Relaxed structures: Pm-3m CuAu3(110) on I-42d CuBSe2(101)

4 cells of CuAu3(110) on 3 of CuBSe2(101), with [1-12] along [1-3-1]; the film is strained by −1.1% and −2.8% in the plane and +2.9% along its normal. The learned potential PET-MAD placed the film on the substrate, for up to three pairs of terminations. DFT then relaxed up to 6 Å on each side of the interface, with the rest of the substrate held and the rest of the film rigid, and the same atoms of each slab alone.

The interface (60 Au, 24 B, 44 Cu and 48 Se atoms), relaxed in r2SCAN+rVV10:
176
Lattice="7.91 5.4954 0 -7.91 5.4954 0 0 0 46.08" pbc="T T F"
Se -3.991 6.02 7.115
Se 1.282 6.02 7.115
Se 6.555 6.02 7.115
Se -1.547 3.812 7.812
Se 3.727 3.812 7.812
Se 1.09 9.307 7.812
B -2.347 1.992 7.998
B -4.984 7.487 7.998
B 0.29 7.487 7.998
B -2.644 5.412 8.533
B 2.629 5.412 8.533
B -0.008 10.907 8.533
Se 1.237 1.632 8.928
Se -1.399 7.128 8.928
Se 3.874 7.128 8.928
Cu -0.058 3.471 9.66
Cu -2.695 8.966 9.66
Cu 2.579 8.966 9.66
Se -3.705 5.069 10.287
Se 1.568 5.069 10.287
Se 6.841 5.069 10.287
Cu -5.27 6.785 10.82
Cu 0.004 6.785 10.82
Cu 5.277 6.785 10.82
Se -1.321 3.096 11.635
Se 3.953 3.096 11.635
Se 1.316 8.592 11.635
B -2.639 4.658 12.011
B 2.634 4.658 12.011
B -0.002 10.153 12.011
Se 1.075 0.86 12.579
Se -1.562 6.356 12.579
Se 3.712 6.356 12.579
B 0 2.55 13.157
B -2.637 8.046 13.157
B 2.637 8.046 13.157
Se -3.955 4.124 13.522
Se 1.318 4.124 13.522
Se -1.318 9.619 13.522
Cu -5.273 5.931 14.314
Cu 0 5.931 14.314
Cu 5.273 5.931 14.314
Se -1.075 2.125 14.892
Se -3.712 7.621 14.892
Se 1.562 7.621 14.892
Cu -2.637 3.815 15.471
Cu 2.637 3.815 15.471
Cu 0 9.311 15.471
Se -6.592 5.622 16.262
Se -1.318 5.622 16.262
Se 3.955 5.622 16.262
B 0 1.7 16.627
B -2.637 7.196 16.627
B 2.637 7.196 16.627
Se -4.198 3.39 17.206
Se 1.075 3.39 17.206
Se -1.562 8.886 17.206
B -5.273 5.08 17.784
B 0 5.08 17.784
B 5.273 5.08 17.784
Se -1.318 1.158 18.149
Se -3.955 6.654 18.149
Se 1.318 6.654 18.149
Cu -2.637 2.965 18.941
Cu 2.637 2.965 18.941
Cu 0 8.461 18.941
Se -1.062 4.639 19.519
Se -6.359 4.677 19.514
Se 4.214 4.656 19.531
Cu -0.06 0.832 20.146
Cu -2.65 6.292 20.08
Cu 2.563 6.261 20.127
Se -1.338 8.117 20.818
Se 3.883 8.115 20.79
Se 1.315 2.623 20.882
B -5.274 4.219 21.235
B -0.011 4.204 21.265
B 5.294 4.215 21.268
Se -4.133 5.862 21.845
Se 1.095 5.834 21.927
Se 6.321 5.922 21.928
B 2.699 2.096 22.343
B -0.028 7.585 22.311
B -2.807 2.093 22.354
Se -1.486 3.694 22.742
Se 1.224 9.229 22.691
Se 3.962 3.704 22.761
Cu 0.054 0.225 23.665
Cu -2.727 5.585 23.825
Se 3.942 7.149 23.989
Cu 0.103 2.834 24.116
Cu 2.239 5.323 24.09
Se -0.96 7.152 24.054
Se 2.009 1.564 24.206
Cu -2.321 8.909 24.646
Cu 2.267 8.755 24.789
Au 0.37 4.678 25.839
Au -3.745 4.644 25.976
Au 3.96 4.705 25.988
Cu -3.911 7.294 25.954
Cu 0.364 7.332 26.006
Au 0.141 9.998 25.951
Cu 0.203 1.674 26.19
Cu 4.231 7.467 26.256
Au -1.618 3.268 27.235
Au -1.759 5.984 27.267
Au 6.113 5.961 27.321
Au -1.937 8.714 27.257
Au 2.128 3.22 27.386
Au -5.759 5.927 27.443
Au 2.165 8.734 27.401
Au 2.135 6.014 27.464
Au -3.782 7.355 28.83
Au 0.108 7.404 28.811
Au 0.179 1.866 28.89
Cu -3.732 4.605 28.861
Cu 4.124 4.645 28.863
Cu 0.166 4.654 28.863
Au 4.19 7.394 28.869
Cu 0.139 10.106 28.872
Au -1.782 3.271 30.279
Au 2.162 3.273 30.289
Au -5.744 6.014 30.315
Au -1.81 6.018 30.276
Au 2.14 6.03 30.304
Au 6.115 6.01 30.296
Au -1.821 8.764 30.259
Au 2.143 8.755 30.272
Cu 0.179 1.885 31.726
Au -3.776 4.632 31.726
Au 0.179 4.633 31.726
Au 4.134 4.633 31.726
Cu -3.776 7.38 31.726
Cu 0.179 7.38 31.726
Cu 4.134 7.38 31.726
Au 0.179 10.128 31.726
Au -1.799 3.259 33.181
Au 2.156 3.259 33.181
Au -5.753 6.006 33.181
Au -1.799 6.006 33.181
Au 2.156 6.006 33.181
Au 6.111 6.006 33.181
Au -1.799 8.754 33.181
Au 2.156 8.754 33.181
Au 0.181 1.886 34.648
Cu -3.776 4.635 34.63
Cu 0.179 4.635 34.63
Cu 4.134 4.635 34.63
Au -3.775 7.381 34.648
Au 0.181 7.381 34.648
Au 4.135 7.381 34.648
Cu 0.179 10.13 34.63
Au -1.797 3.265 36.075
Au 2.158 3.265 36.075
Au -5.753 6 36.074
Au -1.798 6 36.074
Au 2.157 6 36.074
Au 6.112 6 36.074
Au -1.797 8.761 36.075
Au 2.158 8.761 36.075
Cu 0.18 1.887 37.644
Au -3.774 4.632 37.587
Au 0.181 4.632 37.587
Au 4.136 4.632 37.587
Cu -3.775 7.383 37.644
Cu 0.179 7.383 37.644
Cu 4.134 7.383 37.644
Au 0.181 10.128 37.587
Au -1.797 3.222 38.967
Au 2.158 3.222 38.967
Au -5.751 6.047 38.962
Au -1.796 6.047 38.962
Au 2.159 6.047 38.962
Au 6.114 6.047 38.962
Au -1.797 8.717 38.967
Au 2.158 8.717 38.967

The strained slab of Pm-3m CuAu3(110) alone (60 Au and 20 Cu atoms), relaxed in r2SCAN+rVV10:
80
Lattice="7.91 5.4954 0 -7.91 5.4954 0 0 0 26.88" pbc="T T F"
Au -3.765 4.632 7.006
Au 0.19 4.633 7.007
Au 4.145 4.631 7.006
Au 0.19 10.128 7.006
Cu 0.19 1.884 7.161
Cu -3.765 7.381 7.161
Cu 0.19 7.38 7.161
Cu 4.145 7.38 7.161
Au -1.787 3.247 8.267
Au 2.167 3.247 8.267
Au -5.742 6.018 8.267
Au -1.788 6.018 8.267
Au 2.169 6.018 8.267
Au 6.122 6.018 8.267
Au -1.787 8.743 8.268
Au 2.167 8.743 8.267
Au 0.19 1.886 9.84
Cu -3.766 4.634 9.836
Cu 0.189 4.633 9.838
Cu 4.145 4.633 9.837
Au -3.765 7.381 9.84
Au 0.19 7.38 9.84
Au 4.145 7.381 9.84
Cu 0.19 10.128 9.837
Au -1.788 3.261 11.236
Au 2.167 3.261 11.236
Au -5.743 6.005 11.235
Au -1.788 6.004 11.235
Au 2.168 6.005 11.235
Au 6.123 6.005 11.235
Au -1.788 8.756 11.236
Au 2.168 8.756 11.236
Cu 0.19 1.886 12.681
Au -3.765 4.634 12.681
Au 0.19 4.634 12.681
Au 4.145 4.634 12.681
Cu -3.765 7.381 12.681
Cu 0.19 7.381 12.681
Cu 4.145 7.381 12.681
Au 0.19 10.129 12.681
Au -1.787 3.26 14.137
Au 2.167 3.26 14.137
Au -5.742 6.008 14.137
Au -1.788 6.008 14.137
Au 2.167 6.008 14.137
Au 6.122 6.008 14.137
Au -1.788 8.755 14.137
Au 2.167 8.755 14.137
Au 0.192 1.887 15.604
Cu -3.765 4.636 15.585
Cu 0.19 4.636 15.585
Cu 4.145 4.636 15.585
Au -3.763 7.382 15.604
Au 0.192 7.382 15.604
Au 4.147 7.382 15.604
Cu 0.19 10.132 15.585
Au -1.786 3.266 17.03
Au 2.169 3.266 17.03
Au -5.742 6.001 17.029
Au -1.787 6.001 17.029
Au 2.168 6.001 17.029
Au 6.123 6.001 17.029
Au -1.786 8.762 17.03
Au 2.169 8.762 17.03
Au -3.763 4.634 18.542
Au 0.192 4.634 18.542
Au 4.147 4.634 18.542
Au 0.192 10.129 18.542
Cu 0.191 1.889 18.599
Cu -3.764 7.384 18.599
Cu 0.191 7.384 18.599
Cu 4.146 7.384 18.599
Au -1.786 3.223 19.922
Au 2.169 3.223 19.922
Au -5.74 6.048 19.917
Au -1.785 6.048 19.917
Au 2.17 6.048 19.917
Au 6.125 6.048 19.917
Au -1.786 8.719 19.922
Au 2.169 8.719 19.922

The interface (60 Au, 24 B, 44 Cu and 48 Se atoms), relaxed in r2SCAN+rVV10:
176
Lattice="7.91 5.4954 0 -7.91 5.4954 0 0 0 46.08" pbc="T T F"
Se -3.991 6.02 6.823
Se 1.282 6.02 6.823
Se 6.555 6.02 6.823
Se -1.547 3.812 7.521
Se 3.727 3.812 7.521
Se 1.09 9.307 7.521
B -2.347 1.992 7.707
B -4.984 7.487 7.707
B 0.29 7.487 7.707
B -2.644 5.412 8.241
B 2.629 5.412 8.241
B -0.008 10.907 8.241
Se 1.237 1.632 8.637
Se -1.399 7.128 8.637
Se 3.874 7.128 8.637
Cu -0.058 3.471 9.369
Cu -2.695 8.966 9.369
Cu 2.579 8.966 9.369
Se -3.705 5.069 9.995
Se 1.568 5.069 9.995
Se 6.841 5.069 9.995
Cu -5.27 6.785 10.528
Cu 0.004 6.785 10.528
Cu 5.277 6.785 10.528
Se -1.321 3.096 11.344
Se 3.953 3.096 11.344
Se 1.316 8.592 11.344
B -2.639 4.658 11.72
B 2.634 4.658 11.72
B -0.002 10.153 11.72
Se 1.075 0.86 12.288
Se -1.562 6.356 12.288
Se 3.712 6.356 12.288
B 0 2.55 12.866
B -2.637 8.046 12.866
B 2.637 8.046 12.866
Se -3.955 4.124 13.231
Se 1.318 4.124 13.231
Se -1.318 9.619 13.231
Cu -5.273 5.931 14.023
Cu 0 5.931 14.023
Cu 5.273 5.931 14.023
Se -1.075 2.125 14.601
Se -3.712 7.621 14.601
Se 1.562 7.621 14.601
Cu -2.637 3.815 15.18
Cu 2.637 3.815 15.18
Cu 0 9.311 15.18
Se -6.592 5.622 15.971
Se -1.318 5.622 15.971
Se 3.955 5.622 15.971
B 0 1.7 16.336
B -2.637 7.196 16.336
B 2.637 7.196 16.336
Se -4.198 3.39 16.915
Se 1.075 3.39 16.915
Se -1.562 8.886 16.915
B -5.273 5.08 17.493
B 0 5.08 17.493
B 5.273 5.08 17.493
Se -1.318 1.158 17.858
Se -3.955 6.654 17.858
Se 1.318 6.654 17.858
Cu -2.637 2.965 18.65
Cu 2.637 2.965 18.65
Cu 0 8.461 18.65
Se -1.071 4.64 19.25
Se -6.348 4.655 19.238
Se 4.19 4.659 19.227
Cu -0.042 0.815 19.834
Cu -2.669 6.3 19.816
Cu 2.618 6.33 19.811
Se -1.355 8.146 20.506
Se 1.317 2.621 20.57
Se 3.951 8.14 20.558
B -5.267 4.208 20.972
B 0.013 4.188 20.992
B 5.266 4.215 20.957
Se 1.061 5.905 21.535
Se -4.18 5.872 21.573
Se 6.34 5.877 21.586
B -0.066 7.615 22.003
B -2.686 2.104 22.087
B 2.595 2.073 22.104
Se -1.277 3.592 22.542
Se 3.926 3.67 22.473
Se 1.299 9.138 22.478
Cu -2.615 5.41 23.338
Cu 2.631 5.581 23.269
Cu 7.857 5.462 23.405
Se -1.073 7.217 23.725
Se 1.672 1.57 23.854
Se 4.288 7.256 23.857
Cu -2.662 8.984 24.486
Cu 2.485 8.728 24.627
Cu -0.091 2.984 24.764
Au 0.544 5.541 24.903
Au -4.325 5.558 25.244
Au 6.229 6.301 25.37
Au -0.196 9.277 25.414
Au 3.274 4.85 25.615
Cu -1.899 4.711 25.725
Au -2.5 7.192 26.551
Au 1.46 1.536 26.683
Au 1.679 7.283 26.681
Cu 1.208 4.059 26.797
Cu 5.491 4.296 26.821
Cu -6.144 4.392 26.846
Au -3.788 3.186 26.933
Au -1.033 2.86 27.311
Au 3.442 3.131 27.92
Au -0.503 5.674 27.856
Au 7.399 5.715 27.948
Au -4.366 5.817 28.116
Au 3.729 6.115 28.081
Au -0.452 8.396 28.084
Au -2.423 4.267 29.323
Cu -2.282 1.648 29.445
Cu 1.506 1.641 29.381
Au 1.5 4.386 29.39
Cu 1.547 7.082 29.433
Au 5.474 4.364 29.488
Cu -2.407 7.094 29.453
Au 1.58 9.823 29.459
Au 3.493 2.945 30.821
Au -0.419 2.985 30.804
Au -0.46 5.714 30.824
Au 7.502 5.744 30.849
Au 3.546 8.419 30.761
Au -4.345 5.667 30.904
Au 3.502 5.701 30.895
Au -0.418 8.477 30.886
Au 1.551 1.619 32.294
Cu -2.404 4.367 32.294
Cu 1.551 4.367 32.294
Cu 5.506 4.367 32.294
Au -2.404 7.115 32.294
Au 1.551 7.115 32.294
Au 5.506 7.115 32.294
Cu 1.551 9.862 32.294
Au -0.427 2.993 33.749
Au 3.528 2.993 33.749
Au -4.382 5.741 33.749
Au -0.427 5.741 33.749
Au 3.528 5.741 33.749
Au 7.483 5.741 33.749
Au -0.427 8.489 33.749
Au 3.528 8.489 33.749
Cu 1.55 1.664 35.191
Au -2.404 4.336 35.209
Au 1.551 4.336 35.209
Au 5.506 4.336 35.209
Cu -2.405 7.16 35.191
Cu 1.55 7.16 35.191
Cu 5.505 7.16 35.191
Au 1.551 9.832 35.209
Au -0.428 0.382 36.53
Au -4.383 5.878 36.53
Au -0.428 5.878 36.53
Au 3.527 5.878 36.53
Au -4.381 3.101 36.851
Au -0.426 3.101 36.851
Au 3.529 3.101 36.851
Au -0.426 8.596 36.851
Cu -2.402 4.387 38.009
Cu 1.553 4.387 38.009
Cu 5.508 4.387 38.009
Cu 1.553 9.882 38.009
Au 1.552 1.66 38.178
Au -2.403 7.155 38.178
Au 1.552 7.155 38.178
Au 5.507 7.155 38.178
Au -4.379 5.476 39.261
Au -0.424 5.476 39.261
Au 3.531 5.476 39.261
Au 7.486 5.476 39.261

The strained slab of Pm-3m CuAu3(110) alone (60 Au and 20 Cu atoms), relaxed in r2SCAN+rVV10:
80
Lattice="7.91 5.4954 0 -7.91 5.4954 0 0 0 28" pbc="T T F"
Au -4.374 5.466 7.064
Au -0.419 5.47 7.061
Au 3.536 5.467 7.064
Au 7.491 5.47 7.061
Au 1.558 1.651 8.112
Au -2.397 7.147 8.111
Au 1.558 7.147 8.111
Au 5.513 7.147 8.111
Cu -2.395 4.352 8.283
Cu 1.556 4.352 8.283
Cu 5.515 4.352 8.283
Cu 1.557 9.848 8.282
Au -4.374 3.076 9.468
Au -0.419 3.074 9.471
Au 3.536 3.076 9.468
Au -0.419 8.569 9.471
Au -0.42 0.36 9.781
Au -4.374 5.859 9.783
Au -0.42 5.856 9.781
Au 3.536 5.859 9.783
Cu 1.557 1.621 11.128
Au -2.397 4.299 11.093
Au 1.559 4.299 11.093
Au 5.513 4.299 11.093
Cu -2.396 7.116 11.129
Cu 1.558 7.116 11.128
Cu 5.513 7.116 11.129
Au 1.559 9.795 11.093
Au -0.419 2.936 12.512
Au 3.536 2.936 12.512
Au -0.419 8.431 12.512
Au 3.536 8.431 12.512
Au -4.374 5.681 12.58
Au -0.419 5.681 12.58
Au 3.536 5.681 12.581
Au 7.491 5.681 12.58
Au 1.558 1.6 13.989
Cu -2.397 4.348 13.989
Cu 1.558 4.348 13.989
Cu 5.513 4.348 13.989
Au -2.397 7.095 13.989
Au 1.558 7.095 13.989
Au 5.513 7.095 13.989
Cu 1.558 9.843 13.989
Au -0.419 2.974 15.444
Au 3.536 2.974 15.444
Au -4.374 5.721 15.444
Au -0.419 5.721 15.444
Au 3.536 5.721 15.444
Au 7.491 5.721 15.444
Au -0.419 8.469 15.444
Au 3.536 8.469 15.444
Cu 1.558 1.645 16.886
Au -2.396 4.317 16.904
Au 1.559 4.317 16.904
Au 5.514 4.317 16.904
Cu -2.397 7.14 16.886
Cu 1.558 7.14 16.886
Cu 5.513 7.14 16.886
Au 1.559 9.812 16.904
Au -0.42 0.363 18.225
Au -4.375 5.858 18.225
Au -0.42 5.858 18.225
Au 3.535 5.858 18.225
Au -4.373 3.081 18.546
Au -0.418 3.081 18.546
Au 3.537 3.081 18.546
Au -0.418 8.577 18.546
Cu -2.394 4.367 19.704
Cu 1.561 4.367 19.704
Cu 5.516 4.367 19.704
Cu 1.561 9.863 19.704
Au 1.56 1.641 19.873
Au -2.395 7.136 19.873
Au 1.56 7.136 19.873
Au 5.515 7.136 19.873
Au -4.371 5.457 20.956
Au -0.416 5.457 20.956
Au 3.539 5.457 20.956
Au 7.494 5.457 20.956

The interface (60 Au, 24 B, 44 Cu and 48 Se atoms), relaxed in r2SCAN+rVV10:
176
Lattice="7.91 5.4954 0 -7.91 5.4954 0 0 0 46.08" pbc="T T F"
Se -3.991 6.02 7.055
Se 1.282 6.02 7.055
Se 6.555 6.02 7.055
Se -1.547 3.812 7.753
Se 3.727 3.812 7.753
Se 1.09 9.307 7.753
B -2.347 1.992 7.939
B -4.984 7.487 7.939
B 0.29 7.487 7.939
B -2.644 5.412 8.473
B 2.629 5.412 8.473
B -0.008 10.907 8.473
Se 1.237 1.632 8.869
Se -1.399 7.128 8.869
Se 3.874 7.128 8.869
Cu -0.058 3.471 9.601
Cu -2.695 8.966 9.601
Cu 2.579 8.966 9.601
Se -3.705 5.069 10.227
Se 1.568 5.069 10.227
Se 6.841 5.069 10.227
Cu -5.27 6.785 10.76
Cu 0.004 6.785 10.76
Cu 5.277 6.785 10.76
Se -1.321 3.096 11.576
Se 3.953 3.096 11.576
Se 1.316 8.592 11.576
B -2.639 4.658 11.952
B 2.634 4.658 11.952
B -0.002 10.153 11.952
Se 1.075 0.86 12.52
Se -1.562 6.356 12.52
Se 3.712 6.356 12.52
B 0 2.55 13.098
B -2.637 8.046 13.098
B 2.637 8.046 13.098
Se -3.955 4.124 13.463
Se 1.318 4.124 13.463
Se -1.318 9.619 13.463
Cu -5.273 5.931 14.255
Cu 0 5.931 14.255
Cu 5.273 5.931 14.255
Se -1.075 2.125 14.833
Se -3.712 7.621 14.833
Se 1.562 7.621 14.833
Cu -2.637 3.815 15.412
Cu 2.637 3.815 15.412
Cu 0 9.311 15.412
Se -6.592 5.622 16.203
Se -1.318 5.622 16.203
Se 3.955 5.622 16.203
B 0 1.7 16.568
B -2.637 7.196 16.568
B 2.637 7.196 16.568
Se -4.198 3.39 17.147
Se 1.075 3.39 17.147
Se -1.562 8.886 17.147
B -5.273 5.08 17.725
B 0 5.08 17.725
B 5.273 5.08 17.725
Se -1.318 1.158 18.09
Se -3.955 6.654 18.09
Se 1.318 6.654 18.09
Cu -2.637 2.965 18.882
Cu 2.637 2.965 18.882
Cu 0 8.461 18.882
Se 4.203 4.647 19.456
Se -6.34 4.665 19.474
Se -1.085 4.671 19.455
Cu 2.64 6.314 20.015
Cu -0.091 0.769 20.087
Cu -2.713 6.305 20.088
Se 1.262 2.61 20.731
Se -1.36 8.117 20.793
Se 3.933 8.141 20.767
B -5.291 4.222 21.23
B 0.003 4.212 21.176
B 5.246 4.214 21.207
Se 1.136 5.864 21.754
Se 6.337 5.845 21.89
Se -4.199 5.892 21.898
B 0.033 7.593 22.24
B -2.678 2.124 22.274
B 2.508 2.082 22.284
Se -1.38 3.727 22.661
Se 3.798 3.704 22.706
Se 1.311 9.14 22.71
Cu -2.663 5.6 23.804
Cu 2.52 5.618 23.753
Se 1.315 1.573 23.854
Se 4.22 7.282 24.006
Cu -2.439 8.393 24.023
Cu -0.387 10.677 23.982
Se -0.63 6.981 24.085
Cu -0.138 3.236 24.73
Cu -4.413 3.723 25.138
Au -1.916 1.556 25.839
Au 1.759 4.515 25.983
Au 1.716 7.256 25.964
Au 1.187 9.933 25.971
Au -2.067 4.322 26.055
Au 6.061 4.326 26.076
Au 2.049 1.836 26.209
Au -2.502 7.123 26.219
Au -4.305 5.394 27.293
Au 3.817 5.752 27.321
Cu -0.143 3.103 27.406
Au -0.221 5.794 27.531
Cu 3.674 8.354 27.519
Cu 3.822 3.139 27.596
Cu -0.236 8.443 27.618
Au -0.214 0.518 27.659
Au 1.81 4.407 28.935
Au 1.785 7.132 28.945
Au -2.301 1.686 28.951
Au 1.939 1.65 28.967
Au -6.227 4.405 28.965
Au -2.219 4.415 28.964
Au 5.727 4.433 28.964
Au -2.247 7.133 28.991
Au -0.202 3.018 30.344
Cu -0.217 0.312 30.41
Au -4.193 3.06 30.401
Cu -4.158 5.775 30.414
Cu -0.208 5.769 30.378
Cu 3.732 5.808 30.401
Au -0.223 8.521 30.413
Au 3.759 3.073 30.451
Au -2.188 1.675 31.839
Au 1.767 1.675 31.839
Au -6.143 4.423 31.839
Au -2.188 4.423 31.839
Au 1.767 4.423 31.839
Au 5.722 4.423 31.839
Au -2.188 7.171 31.839
Au 1.767 7.171 31.839
Au -0.21 0.301 33.294
Cu -4.165 3.049 33.294
Cu -0.21 3.049 33.294
Cu 3.745 3.049 33.294
Au -4.165 5.797 33.294
Au -0.21 5.797 33.294
Au 3.745 5.797 33.294
Cu -0.21 8.545 33.294
Au -2.188 1.668 34.748
Au 1.767 1.669 34.748
Au -6.143 4.426 34.747
Au -2.188 4.426 34.747
Au 1.767 4.426 34.747
Au 5.722 4.426 34.747
Au -2.188 7.164 34.748
Au 1.767 7.164 34.748
Cu -0.216 0.302 36.182
Au -4.165 3.048 36.151
Au -0.21 3.048 36.151
Au 3.745 3.048 36.151
Cu -4.171 5.797 36.182
Cu -0.216 5.797 36.182
Cu 3.739 5.797 36.182
Au -0.21 8.543 36.151
Au -2.187 1.681 37.726
Au 1.768 1.681 37.726
Au -6.141 4.414 37.725
Au -2.187 4.414 37.725
Au 1.768 4.414 37.725
Au 5.723 4.414 37.725
Au -2.187 7.177 37.726
Au 1.768 7.177 37.726
Cu -4.164 3.048 38.813
Cu -0.209 3.048 38.813
Cu 3.746 3.048 38.813
Cu -0.209 8.543 38.813
Au -0.209 0.3 39.018
Au -4.163 5.795 39.018
Au -0.209 5.795 39.018
Au 3.746 5.795 39.018

The strained slab of Pm-3m CuAu3(110) alone (60 Au and 20 Cu atoms), relaxed in r2SCAN+rVV10:
80
Lattice="7.91 5.4954 0 -7.91 5.4954 0 0 0 26.88" pbc="T T F"
Au -2.203 1.705 6.997
Au 1.753 1.705 6.997
Au -6.156 4.372 6.998
Au -2.204 4.373 6.998
Au 1.754 4.373 6.998
Au 5.706 4.373 6.998
Au -2.202 7.2 6.998
Au 1.752 7.2 6.998
Cu -4.18 3.04 8.289
Cu -0.225 3.038 8.285
Cu 3.73 3.04 8.288
Cu -0.225 8.534 8.286
Au -0.225 0.29 8.363
Au -4.18 5.789 8.366
Au -0.225 5.785 8.364
Au 3.73 5.788 8.366
Au -2.201 1.66 9.876
Au 1.751 1.66 9.876
Au -6.157 4.419 9.876
Au -2.203 4.419 9.876
Au 1.753 4.419 9.876
Au 5.708 4.419 9.876
Au -2.201 7.155 9.876
Au 1.752 7.155 9.876
Cu -0.225 0.293 11.301
Au -4.18 3.039 11.289
Au -0.225 3.041 11.29
Au 3.73 3.04 11.289
Cu -4.181 5.788 11.3
Cu -0.225 5.788 11.3
Cu 3.73 5.788 11.3
Au -0.225 8.536 11.29
Au -2.202 1.666 12.743
Au 1.753 1.666 12.743
Au -6.157 4.413 12.743
Au -2.202 4.413 12.743
Au 1.753 4.413 12.743
Au 5.708 4.413 12.743
Au -2.202 7.161 12.743
Au 1.753 7.161 12.743
Au -0.225 0.292 14.199
Cu -4.18 3.04 14.199
Cu -0.225 3.04 14.199
Cu 3.73 3.04 14.199
Au -4.18 5.787 14.199
Au -0.225 5.787 14.199
Au 3.73 5.787 14.199
Cu -0.225 8.535 14.199
Au -2.203 1.659 15.653
Au 1.752 1.659 15.653
Au -6.158 4.417 15.652
Au -2.203 4.417 15.652
Au 1.752 4.417 15.652
Au 5.707 4.417 15.652
Au -2.203 7.154 15.653
Au 1.752 7.154 15.653
Cu -0.23 0.292 17.086
Au -4.179 3.038 17.055
Au -0.224 3.038 17.055
Au 3.731 3.038 17.055
Cu -4.185 5.788 17.086
Cu -0.23 5.788 17.086
Cu 3.725 5.788 17.086
Au -0.224 8.534 17.055
Au -2.202 1.672 18.63
Au 1.753 1.672 18.63
Au -6.156 4.404 18.63
Au -2.201 4.404 18.63
Au 1.754 4.404 18.63
Au 5.709 4.404 18.63
Au -2.202 7.167 18.63
Au 1.753 7.167 18.63
Cu -4.178 3.038 19.718
Cu -0.223 3.038 19.718
Cu 3.732 3.038 19.718
Cu -0.223 8.534 19.718
Au -0.223 0.29 19.923
Au -4.178 5.785 19.923
Au -0.223 5.785 19.923
Au 3.732 5.785 19.923
